Relaxed structures: amorphous Zr52Cu28Al15Ti5

A learned potential made each cell by melting and quenching, and DFT then relaxed it at 0 K.

A cell of the glass, with its volume free (Al15Cu27Ti5Zr51), relaxed in r2SCAN:
98
Lattice="12.2146 0 0 0 12.2146 0 0 0 12.2146" pbc="T T T"
Al 10.243 6.127 0.301
Cu 6.261 9.71 0.515
Zr 8.587 8.439 0.614
Zr 3.439 9.336 0.768
Zr 3.238 1.433 0.908
Zr 6.803 2.564 0.908
Zr 9.59 1.193 1.036
Cu 5.381 11.918 1.132
Zr 4.811 4.865 1.262
Zr 10.855 10.635 1.554
Cu 1.692 11.22 1.596
Al 0.228 0.933 1.843
Al 6.064 7.575 1.855
Zr 1.933 3.911 2.098
Al 0.39 6.367 2.066
Al 8.017 10.979 2.136
Zr 11.05 3.822 2.293
Zr 8.09 5.466 2.277
Cu 10.727 7.987 2.251
Al 0.983 8.978 2.31
Zr 3.217 7.128 2.763
Zr 5.329 10.044 3.09
Cu 4.098 2.651 3.155
Zr 6.52 0.925 3.283
Cu 8.575 2.883 3.332
Ti 8.148 8.353 3.6
Zr 3.258 0.211 3.704
Cu 5.789 6.196 3.743
Zr 9.917 0.353 4.034
Al 0.476 11.154 3.984
Cu 3.623 4.994 4.132
Ti 10.246 6.346 4.139
Cu 2.693 9.628 4.09
Cu 10.165 9.79 4.214
Zr 6.101 3.702 4.327
Zr 0.333 2.007 4.427
Zr 0.745 5.1 4.615
Zr 0.053 8.186 4.954
Zr 7.283 10.945 5.115
Ti 10.284 3.57 5.259
Al 2.91 2.976 5.364
Zr 5.815 8.175 5.452
Al 8.022 1.953 5.637
Zr 8.005 5.543 5.581
Al 2.82 7.145 5.604
Al 4.383 10.724 5.883
Zr 5.192 1.202 6.192
Cu 11.833 10.749 6.239
Zr 1.846 0.399 6.345
Zr 9.034 8.278 6.45
Zr 4.892 5.395 6.543
Cu 9.527 10.896 6.475
Ti 10.935 1.047 6.806
Zr 1.999 9.53 6.836
Cu 2.294 4.956 6.989
Zr 11.096 6.041 7.051
Zr 0.295 3.285 7.216
Cu 9.532 3.077 7.684
Zr 6.743 3.572 7.887
Zr 8.369 0.436 7.995
Zr 6.334 10.529 8.049
Ti 1.596 6.952 8.134
Zr 4.265 8.31 8.246
Zr 3.504 2.814 8.282
Cu 8.748 5.349 8.329
Zr 6.785 7.055 8.391
Zr 11.567 8.913 8.417
Cu 0.828 11.143 8.543
Cu 10.753 11.403 8.625
Cu 8.861 9.899 8.77
Zr 3.461 11.786 8.763
Al 5.873 1.099 8.955
Al 0.824 1.286 9.043
Zr 4.089 5.62 9.403
Al 1.362 4.533 9.69
Zr 10.664 4.357 9.83
Cu 12.21 6.635 10.033
Zr 9.455 7.5 9.956
Zr 2.229 9.057 10.11
Zr 10.36 1.14 10.212
Zr 8.03 2.493 10.35
Cu 7.255 9.088 10.406
Cu 2.747 1.527 10.563
Al 5.011 10.254 10.615
Zr 5.112 3.299 10.859
Cu 10.102 10.324 10.936
Cu 5.103 0.648 11.166
Zr 7.557 5.352 11.321
Zr 5.344 7.472 11.35
Zr 0.462 11.531 11.252
Zr 7.602 11.73 11.336
Cu 2.669 3.816 11.639
Cu 3.102 11.481 11.579
Zr 0.309 2.451 11.69
Zr 2.392 6.48 11.941
Zr 12.005 8.444 11.901
Cu 0.152 5.042 12.088
Cu 9.656 3.702 12.202

A cell of the glass, with its volume free (Al15Cu29Ti5Zr53), relaxed in r2SCAN:
102
Lattice="12.383 0 0 0 12.383 0 0 0 12.383" pbc="T T T"
Cu 8.423 5.82 0.103
Zr 4.538 9.586 0.294
Cu 8.594 2.69 0.537
Cu 1.878 3.119 0.506
Ti 11.717 10.959 0.733
Cu 9.942 9.215 0.766
Al 2.847 7.217 0.878
Zr 6.712 0.739 1.019
Zr 11.252 1.777 1.137
Zr 6.471 4.373 1.131
Zr 5.64 7.102 1.223
Cu 8.054 8.029 1.527
Zr 1.918 10.678 1.548
Al 4.391 2.46 1.646
Al 10.181 6.677 1.57
Zr 0.177 4.875 1.749
Al 9.281 11.833 1.685
Zr 0.254 8.13 1.77
Zr 4.411 11.91 2.255
Al 9.735 4.076 2.358
Zr 1.747 1.467 2.558
Zr 3.087 4.938 2.604
Cu 7.55 2.792 2.788
Zr 6.828 10.024 2.9
Zr 3.718 8.676 3.211
Cu 9.513 1.525 3.313
Zr 9.838 9.074 3.417
Zr 7.917 6.163 3.494
Zr 11.71 12.112 3.462
Cu 5.286 6.16 3.686
Cu 1.461 6.779 3.942
Cu 9.064 11.611 4.12
Zr 11.901 2.932 4.223
Zr 5.323 3.501 4.17
Zr 11.09 6.09 4.246
Cu 2.631 11.548 4.175
Zr 6.834 0.622 4.342
Cu 3.771 1.423 4.313
Zr 0.976 9.539 4.484
Cu 2.185 3.361 4.693
Cu 5.052 10.607 4.823
Zr 8.495 3.501 5.114
Zr 6.116 8.197 5.386
Zr 3.518 5.816 5.666
Cu 10.911 10.915 5.714
Zr 1.154 0.717 5.806
Cu 0.831 5.227 5.822
Al 11.088 8.516 5.894
Al 6.494 5.425 6.015
Cu 3.639 8.92 5.98
Zr 10.193 1.175 6.102
Zr 8.244 10.309 6.236
Zr 9.011 6.733 6.301
Zr 4.664 0.192 6.459
Cu 6.048 2.755 6.528
Cu 2.68 10.914 6.576
Al 3.457 2.865 6.73
Al 1.696 7.768 6.709
Al 10.597 4.313 6.805
Zr 0.713 3.077 7.505
Zr 0.311 10.228 7.52
Ti 11.826 6.632 7.569
Cu 4.282 7.377 7.719
Ti 5.902 10.289 7.847
Zr 7.492 0.793 7.885
Ti 7.774 3.916 8.066
Zr 6.82 7.478 8.311
Zr 5.095 4.671 8.437
Cu 12.332 0.691 8.477
Zr 2.265 5.571 8.549
Zr 9.955 8.69 8.542
Zr 10.122 11.78 8.493
Cu 5.004 1.832 8.557
Zr 2.566 0.349 8.871
Zr 3.205 9.633 8.932
Zr 10.128 2.468 9.058
Al 11.865 4.796 9.429
Zr 9.229 5.902 9.376
Al 0.934 8.006 9.428
Cu 7.885 10.518 9.442
Al 3.134 3.01 9.736
Cu 5.816 9.283 10.228
Zr 5.438 11.969 10.318
Zr 0.445 10.794 10.428
Zr 4.093 7.26 10.549
Zr 0.576 2.495 10.686
Cu 8.215 3.684 10.684
Al 6.509 5.561 10.774
Cu 11.236 0.466 10.96
Zr 5.883 2.536 10.951
Al 10.02 10.363 10.978
Zr 8.58 0.674 11.08
Zr 8.031 8.052 11.141
Zr 11.165 7.579 11.254
Cu 2.887 11.182 11.339
Zr 1.246 5.776 11.441
Cu 1.73 8.791 11.721
Ti 3.415 1.147 11.927
Zr 10.564 4.34 11.864
Zr 3.896 4.643 11.906
Zr 7.487 10.452 12.313
Cu 1.01 0.433 12.365

A cell of the glass, with its volume free (Al15Cu27Ti5Zr51), relaxed in r2SCAN:
98
Lattice="12.2204 0 0 0 12.2204 0 0 0 12.2204" pbc="T T T"
Zr 0.397 11.821 0.125
Cu 10.215 1.715 0.246
Ti 2.938 9.996 0.246
Cu 10.732 9.663 0.412
Ti 2.941 3.849 0.669
Zr 11.866 7.249 0.756
Zr 3.133 0.998 0.999
Zr 7.8 0.55 1.331
Al 7.92 4.989 1.336
Zr 5.697 3.066 1.357
Zr 0.185 2.505 1.529
Zr 8.449 7.757 1.525
Zr 5.334 6.209 1.837
Zr 5.873 9.588 1.884
Cu 11.806 4.935 2.194
Zr 10.598 11.765 2.309
Cu 5.434 0.427 2.402
Zr 0.663 9.604 2.374
Zr 3.285 8.139 2.519
Zr 9.404 2.923 2.569
Al 8.312 10.346 2.92
Zr 2.217 5.476 2.998
Zr 3.467 10.916 3.081
Zr 1.152 0.332 3.174
Cu 10.371 8.892 3.196
Cu 2.272 2.865 3.257
Cu 0.197 7.162 3.449
Cu 4.489 3.989 3.589
Zr 9.815 5.981 3.639
Al 6.747 2.178 3.79
Ti 7.002 5.037 3.813
Al 8.752 0.602 4.208
Cu 11.159 1.504 4.184
Cu 6.443 11.311 4.268
Zr 4.066 1.359 4.636
Zr 7.506 8.015 4.552
Zr 11.969 4.015 4.817
Al 4.978 9.253 4.769
Al 12.07 10.837 4.89
Zr 4.531 6.425 4.979
Zr 2.172 9.07 5.37
Cu 1.263 1.795 5.452
Zr 8.881 3.375 5.486
Ti 11.343 8.201 5.507
Al 1.248 6.378 5.571
Zr 9.424 10.505 5.603
Al 5.639 3.565 5.881
Zr 2.67 4.019 5.999
Cu 4.446 11.251 6.052
Zr 6.901 0.881 6.419
Zr 7.354 5.855 6.507
Al 10.353 5.864 6.513
Al 6.874 10.226 6.567
Al 2.044 11.93 6.564
Zr 10.7 0.843 6.666
Cu 10.729 3.543 7.464
Cu 4.279 5.533 7.465
Zr 5.212 8.153 7.513
Zr 12.011 10.027 7.546
Cu 0.383 5.18 7.624
Zr 8.877 8.319 7.686
Zr 3.853 1.878 7.801
Cu 2.863 9.947 7.86
Zr 0.816 2.212 8.044
Cu 8.257 2.857 7.968
Zr 2.071 7.379 8.156
Cu 11.352 7.508 8.255
Zr 8.702 11.473 8.549
Zr 5.237 11.339 8.62
Zr 6.038 4.278 8.832
Al 6.625 1.49 9.124
Zr 9.271 5.182 9.105
Cu 7.068 6.877 9.232
Zr 2.635 4.513 9.543
Cu 6.936 9.439 9.485
Al 11.781 12.075 9.47
Cu 4.499 6.632 9.649
Cu 11.85 4.035 9.701
Zr 9.975 2.023 9.764
Cu 10.377 9.856 9.933
Zr 2.427 11.808 9.854
Al 3.767 9.149 10.015
Ti 0.088 6.402 10.237
Zr 0.701 9.19 10.624
Zr 4.433 2.154 10.787
Zr 9.477 7.534 10.84
Cu 7.711 0.324 10.854
Zr 1.18 2.205 10.953
Zr 7.691 3.047 11.308
Cu 10.073 11.866 11.344
Al 5.048 4.963 11.45
Cu 7.484 5.734 11.366
Zr 5.925 8.007 11.571
Zr 5.391 11.492 11.727
Zr 2.716 6.978 11.792
Zr 10.341 4.586 12.014
Zr 8.172 10.127 11.98
Cu 0.82 4.84 12.12

A cell of the glass, with its volume free (Al15Cu29Ti5Zr53), relaxed in r2SCAN:
102
Lattice="12.3725 0 0 0 12.3725 0 0 0 12.3725" pbc="T T T"
Zr 11.85 7.673 0.123
Zr 3.265 3.825 0.337
Zr 9.323 11.089 0.307
Cu 5.873 1.429 0.39
Zr 10.807 2.858 0.42
Cu 6.757 6.296 0.536
Zr 3.472 0.22 0.732
Zr 5.555 8.634 0.684
Al 1.112 1.8 0.803
Cu 6.686 11.425 1.051
Al 8.384 4.64 1.392
Cu 4.337 6.223 1.522
Zr 8.81 7.929 1.698
Zr 8.347 1.461 1.758
Zr 5.688 3.653 1.774
Ti 10.981 5.439 1.762
Zr 1.825 9.149 1.762
Zr 11.411 10.041 2.145
Zr 1.607 6.1 2.285
Zr 11.167 0.619 2.429
Al 4.291 10.421 2.581
Cu 6.707 9.64 2.785
Al 3.411 2.218 2.857
Zr 0.651 3.432 2.943
Cu 11.372 7.53 2.859
Al 1.399 11.841 2.877
Zr 6.035 0.481 3.198
Zr 6.466 6.643 3.234
Al 10.143 3.339 3.265
Zr 8.821 11.091 3.407
Al 3.651 7.862 3.624
Cu 9.036 5.697 3.677
Zr 7.361 3.468 3.976
Cu 3.645 12.278 3.963
Zr 3.8 4.912 4.108
Cu 11.551 5.491 4.32
Cu 10.302 9.06 4.398
Cu 7.894 8.389 4.575
Zr 0.694 7.826 4.738
Zr 9.133 1.213 4.87
Cu 11.668 2.157 4.934
Zr 1.812 1.367 5.191
Zr 5.619 9.911 5.213
Zr 11.742 11.434 5.191
Zr 2.519 10.051 5.264
Zr 4.877 2.38 5.489
Cu 4.959 7.387 5.719
Zr 1.157 4.383 5.876
Zr 9.699 6.884 5.908
Al 6.802 0.048 6.007
Zr 6.651 5.374 6.025
Zr 10.048 3.947 6.201
Zr 8.868 10.266 6.485
Cu 11.42 9.019 6.558
Al 7.475 2.696 6.712
Ti 4.146 12.075 6.651
Cu 3.944 4.663 6.835
Zr 2.646 6.905 6.858
Cu 12.161 6.476 6.995
Al 1.449 12.017 7.321
Zr 7.289 8.094 7.382
Zr 11.879 1.704 7.646
Cu 4.185 9.253 7.609
Zr 2.871 2.163 7.816
Zr 8.906 0.544 7.935
Cu 5.925 1.211 8.125
Zr 1.116 9.282 8.09
Al 11.155 11.109 8.12
Al 5.636 3.766 8.352
Cu 0.753 4.192 8.436
Cu 10.591 5.217 8.493
Ti 5.19 6.635 8.505
Zr 6.316 10.868 8.497
Ti 7.977 5.662 8.55
Zr 10.16 7.97 8.801
Zr 8.641 3.072 9.239
Cu 2.969 7.794 9.361
Al 8.937 10.52 9.637
Zr 3.286 11.487 9.602
Cu 0.61 11.727 9.598
Zr 3.115 4.748 9.707
Zr 0.351 6.632 9.684
Al 11.398 3.463 9.961
Al 4.838 9.083 10.253
Zr 1.501 1.92 10.404
Zr 4.583 1.904 10.399
Zr 7.371 7.617 10.467
Zr 10.646 0.632 10.556
Ti 11.49 9.876 10.627
Zr 7.482 0.484 10.732
Cu 1.545 9.371 10.789
Zr 6.278 4.444 11.1
Cu 4.894 6.625 11.166
Zr 9.689 5.591 11.294
Cu 7.174 10.073 11.337
Cu 5.245 11.513 11.369
Cu 9.458 8.661 11.542
Cu 8.162 2.834 11.895
Zr 2.505 7.139 11.884
Zr 0.547 4.721 12.075
Cu 3.406 10.066 12.203
Zr 0.655 11.518 12.319

A cell of the glass, with its volume free (Al15Cu27Ti5Zr51), relaxed in r2SCAN:
98
Lattice="12.2199 0 0 0 12.2199 0 0 0 12.2199" pbc="T T T"
Zr 10.389 9.741 0.041
Al 8.283 4.746 0.112
Cu 8.509 11.991 0.104
Cu 3.991 1.376 0.192
Cu 10.051 1.496 0.728
Zr 1.238 9.692 0.685
Cu 11.702 11.869 0.725
Zr 7.3 2.064 0.811
Al 0.499 3.933 0.999
Cu 6.669 6.413 1.097
Zr 4.284 8.828 1.14
Zr 7.065 9.969 1.172
Cu 4.999 3.276 1.529
Zr 4.121 5.874 1.635
Cu 9.67 3.661 1.756
Cu 1.728 12.073 1.904
Cu 9.26 8.478 2.026
Al 9.136 6.08 2.275
Cu 9.654 11.744 2.309
Zr 2.613 2.51 2.445
Zr 4.467 11.996 2.415
Zr 11.817 7.394 2.454
Cu 2.165 7.903 2.481
Cu 7.156 12.132 2.561
Zr 11.799 1.623 2.708
Ti 7.163 4.357 2.851
Zr 11.783 10.319 3.342
Al 6.017 2.021 3.356
Ti 11.277 4.606 3.356
Zr 1.699 5.36 3.484
Zr 6.959 7.401 3.533
Al 2.588 10.098 3.614
Zr 8.833 1.834 3.722
Cu 5.652 9.982 3.675
Zr 8.587 9.993 4.102
Zr 4.428 4.473 4.219
Cu 9.94 7.421 4.234
Zr 4.11 7.637 4.328
Zr 1.488 0.39 4.615
Al 4.167 1.627 5.028
Al 1.165 8.018 4.992
Zr 8.964 5.016 5.127
Zr 10.605 12.037 5.444
Zr 6.701 12.118 5.4
Al 10.971 2.705 5.488
Zr 1.604 3.239 5.557
Zr 6.946 3.028 5.902
Al 6.094 9.089 6.039
Zr 4.001 11.194 6.033
Zr 11.873 5.706 6.059
Al 8.399 7.729 6.078
Zr 5.989 6.09 6.209
Zr 10.926 9.017 6.18
Cu 3.041 8.821 6.388
Zr 2.797 5.85 6.625
Zr 1.025 10.754 6.564
Cu 4.277 3.534 6.765
Cu 2.719 1.297 7.013
Al 8.44 10.223 7.113
Zr 8.674 0.93 7.494
Cu 9.827 6.465 7.613
Cu 7.867 4.851 7.77
Zr 5.541 1.424 7.91
Zr 10.244 3.608 8.112
Cu 0.877 4.441 8.097
Zr 1.052 7.938 8.147
Cu 10.718 11.16 8.117
Zr 0.223 1.501 8.206
Zr 4.394 7.731 8.308
Ti 5.832 10.852 8.327
Zr 7.227 7.745 8.689
Al 3.095 10.222 8.655
Cu 2.879 3.271 8.776
Zr 5.442 4.739 8.994
Zr 10.25 8.537 9.324
Zr 3.282 0.705 9.511
Al 11.673 5.866 9.481
Cu 2.69 5.827 9.563
Ti 8.915 5.59 9.907
Zr 0.604 10.852 9.927
Zr 7.995 2.523 9.981
Zr 8.251 10.649 9.951
Zr 10.416 0.542 10.387
Cu 0.922 3.981 10.453
Cu 5.326 2.434 10.566
Al 2.757 8.465 10.624
Al 5.606 9.306 10.638
Cu 0.201 8.184 10.844
Zr 6.042 12.142 11.14
Zr 10.655 3.454 11.223
Ti 4.838 6.617 11.205
Zr 3.304 3.834 11.576
Zr 8.065 7.832 11.566
Zr 3.291 11.151 11.613
Zr 1.042 1.319 11.685
Cu 6.018 4.462 11.784
Zr 1.601 6.353 12.124
Zr 10.731 6.343 12.151

A cell of the glass, with its volume free (Al15Cu29Ti5Zr53), relaxed in r2SCAN:
102
Lattice="12.3853 0 0 0 12.3853 0 0 0 12.3853" pbc="T T T"
Zr 8.957 9.535 0.038
Zr 0.083 1.473 0.125
Cu 11.534 8.506 0.107
Al 4.934 2.512 0.171
Cu 2.692 6.816 0.435
Zr 9.816 6.324 0.453
Cu 7.439 2.124 0.77
Zr 11.743 11.031 0.806
Cu 7.363 11.721 0.791
Cu 4.062 4.561 1.025
Cu 6.219 9.283 1.09
Cu 1.627 4.783 1.235
Al 5.284 6.749 1.214
Zr 11.548 4.059 1.317
Zr 2.097 11.944 1.559
Zr 5.022 0.038 1.77
Al 10 1.725 1.888
Zr 0.246 7.097 1.999
Zr 3.6 9.196 1.951
Cu 9.53 11.685 2
Al 8.555 4.077 2.209
Zr 7.979 7.174 2.227
Zr 2.751 2.468 2.386
Al 10.347 9.011 2.73
Zr 7.503 1.12 3.143
Zr 5.644 3.823 3.092
Zr 3.077 6.087 3.079
Zr 7.557 10.318 3.246
Zr 0.036 1.266 3.33
Zr 0.648 10.109 3.513
Zr 10.437 5.773 3.781
Zr 5.663 7.848 3.902
Zr 0.779 4.276 4.07
Al 2.419 12.271 4.194
Cu 2.585 8.366 4.34
Al 7.583 5.378 4.625
Zr 4.492 10.558 4.613
Zr 9.859 3.069 4.695
Zr 10.011 12.205 4.665
Zr 4.759 1.284 4.873
Cu 3.563 3.756 5.006
Zr 0.161 7.404 5.049
Zr 8.883 8.014 5.101
Al 4.652 5.761 5.374
Al 1.977 2.071 5.481
Cu 7.415 2.183 5.499
Cu 10.976 9.796 5.459
Cu 0.397 11.949 5.6
Al 7.034 12.034 5.678
Cu 6.728 9.455 5.788
Cu 2.203 5.768 5.993
Al 11.776 4.91 6.385
Zr 11.882 1.848 6.625
Zr 3.753 8.242 6.696
Zr 1.045 9.579 6.738
Al 8.79 10.449 6.793
Zr 6.02 3.793 6.855
Zr 6.601 6.947 6.914
Zr 2.874 12.066 7.036
Ti 9.06 1.113 7.065
Zr 9.016 5.235 7.065
Cu 3.658 2.275 7.349
Cu 5.961 1.08 7.531
Zr 10.762 8.006 7.698
Zr 5.55 10.536 7.804
Zr 11.216 11.409 7.862
Al 1.21 6.979 8.024
Cu 10.374 3.38 8.066
Zr 1.658 3.939 8.118
Ti 3.993 5.665 8.135
Cu 11.605 5.571 8.702
Zr 8.07 8.606 8.976
Zr 7.755 12.114 9.083
Cu 10.441 1.22 9.238
Zr 1.188 1.069 9.336
Ti 6.541 5.363 9.33
Al 5.239 7.942 9.344
Zr 3.02 9.924 9.432
Zr 7.933 2.732 9.491
Zr 4.464 0.244 9.743
Zr 4.726 3.126 9.656
Cu 2.603 7.389 10.006
Zr 0.029 9.401 9.972
Cu 9.771 10.415 9.999
Zr 9.244 5.541 10.081
Zr 11.554 3.398 10.44
Cu 10.196 7.958 10.527
Cu 11.615 11.991 10.611
Zr 6.333 10.294 10.929
Zr 4.328 5.696 11.085
Zr 0.323 6.344 11.052
Cu 1.542 11.521 11.249
Cu 6.516 0.926 11.327
Zr 2.088 3.509 11.303
Ti 7.127 7.366 11.535
Zr 9.323 0.5 11.69
Cu 4.361 8.41 11.724
Cu 3.026 1.083 11.927
Al 3.832 10.889 12.029
Cu 9.438 3.264 12.151
Zr 7.011 4.616 12.156
Ti 1.718 9.019 12.217
